Relaxed surfaces of MgAl3 (R-3m)

Miller indices refer to the conventional cell with roughly a = 2.9 Å, c = 28.7 Å. A slab's termination, or an adsorbate's site, needn't be the most stable one. Unless it was free, the lattice is the bulk crystal's, which may come from another functional.

A (0001) slab (6 Al and 2 Mg atoms), relaxed in PBEsol with the first 4 atoms held:
8
Lattice="2.9306 0 0 -1.4653 2.538 0 0 0 30.7693" pbc="T T F"
Al 1.465 0.846 11.89
Al 0 0 14.15
Mg 0 1.692 16.619
Al 1.465 0.846 19.088
Mg 0 0 7.176
Al 0 1.692 9.657
Al 0 0 21.318
Al 0 1.692 23.576

A (10-14) slab (21 Al and 7 Mg atoms), relaxed in PBEsol:
28
Lattice="2.9306 0 0 0 10.0463 0 0 0 28.7282" pbc="T T F"
Mg 1.465 7.509 6.896
Al 0 0.173 7.251
Al 1.465 2.563 7.368
Al 0 4.961 7.398
Mg 0 8.294 9.474
Al 1.465 0.884 9.621
Al 0 3.331 9.717
Al 1.465 5.751 9.681
Mg 1.465 9.162 11.942
Al 0 1.726 11.969
Al 1.465 4.161 12.004
Al 0 6.583 12.004
Mg 0 0 14.364
Al 1.465 2.611 14.351
Al 0 5.023 14.364
Al 1.465 7.436 14.377
Al 0 3.463 16.724
Al 1.465 5.885 16.724
Mg 1.465 0.884 16.786
Al 0 8.32 16.76
Al 1.465 4.296 19.047
Al 0 6.715 19.012
Al 1.465 9.163 19.107
Mg 0 1.752 19.255
Al 0 5.086 21.33
Al 1.465 7.483 21.36
Al 0 9.873 21.477
Mg 1.465 2.537 21.832

A (10-17) slab (42 Al and 14 Mg atoms), relaxed in PBEsol:
56
Lattice="2.9306 0 0 0 22.32 0 0 0 29.3782" pbc="T T F"
Mg 0 21.988 6.925
Al 0 8.848 7.97
Al 1.465 19.761 7.984
Al 0 17.474 8.411
Al 1.465 6.497 8.452
Al 0 4.162 8.829
Al 1.465 15.151 8.752
Mg 1.465 1.497 8.926
Mg 0 12.462 8.851
Al 0 21.254 9.931
Al 1.465 10.141 9.972
Al 0 7.747 10.547
Al 1.465 18.833 10.543
Al 0 16.4 10.941
Al 1.465 5.321 11.003
Mg 1.465 13.771 11.302
Mg 0 2.688 11.368
Al 1.465 0.196 12.003
Al 0 11.343 12.038
Al 1.465 8.991 12.599
Al 0 20.141 12.573
Al 0 6.604 13.113
Al 1.465 17.732 13.064
Mg 1.465 4.034 13.623
Mg 0 15.158 13.557
Al 1.465 12.651 14.136
Al 0 1.494 14.166
Al 0 10.294 14.689
Al 1.465 21.454 14.689
Al 1.465 7.936 15.242
Al 0 19.093 15.212
Mg 0 5.429 15.822
Mg 1.465 16.553 15.755
Al 1.465 2.855 16.314
Al 0 13.983 16.265
Al 0 0.446 16.805
Al 1.465 11.596 16.779
Al 0 9.245 17.341
Al 1.465 20.391 17.375
Mg 0 17.899 18.01
Mg 1.465 6.816 18.077
Al 0 4.187 18.437
Al 1.465 15.266 18.375
Al 1.465 1.754 18.835
Al 0 12.84 18.831
Al 1.465 10.446 19.406
Al 0 21.653 19.447
Mg 0 8.125 20.527
Al 0 16.425 20.549
Mg 1.465 19.09 20.452
Al 1.465 5.436 20.626
Al 1.465 14.09 20.926
Al 0 3.113 20.967
Al 1.465 0.826 21.394
Al 0 11.739 21.408
Mg 0 20.919 22.454

A (10-11) slab (36 Al and 12 Mg atoms), relaxed in PBEsol:
48
Lattice="2.9306 0 0 0 18.994 0 0 0 29.4872" pbc="T T F"
Al 0 14.236 7.417
Al 1.465 16.521 8.034
Mg 0 0.081 8.12
Al 0 7.034 8.051
Mg 1.465 9.583 8.109
Al 1.465 2.55 9.078
Al 0 12.067 9.052
Al 0 4.824 9.64
Al 1.465 14.386 9.861
Al 1.465 7.202 10.421
Al 0 16.709 10.451
Mg 1.465 0.21 10.837
Mg 0 9.717 10.826
Al 0 2.714 11.574
Al 1.465 12.234 11.573
Al 1.465 5.055 12.168
Al 0 14.585 12.284
Al 0 7.426 12.847
Al 1.465 16.913 12.908
Mg 1.465 9.944 13.444
Mg 0 0.438 13.453
Al 1.465 2.96 14.059
Al 0 12.478 14.119
Al 0 5.306 14.674
Al 1.465 14.818 14.813
Al 1.465 7.647 15.368
Al 0 17.165 15.428
Mg 1.465 0.693 16.034
Mg 0 10.18 16.043
Al 0 3.211 16.579
Al 1.465 12.699 16.641
Al 1.465 5.539 17.203
Al 0 15.069 17.319
Al 0 7.89 17.914
Al 1.465 17.41 17.913
Mg 0 0.92 18.65
Mg 1.465 10.407 18.661
Al 1.465 3.415 19.037
Al 0 12.923 19.066
Al 0 5.738 19.626
Al 1.465 15.301 19.847
Al 1.465 8.058 20.436
Al 0 17.574 20.409
Mg 1.465 1.049 21.367
Mg 0 10.542 21.378
Al 1.465 13.09 21.436
Al 0 3.603 21.453
Al 1.465 5.889 22.07
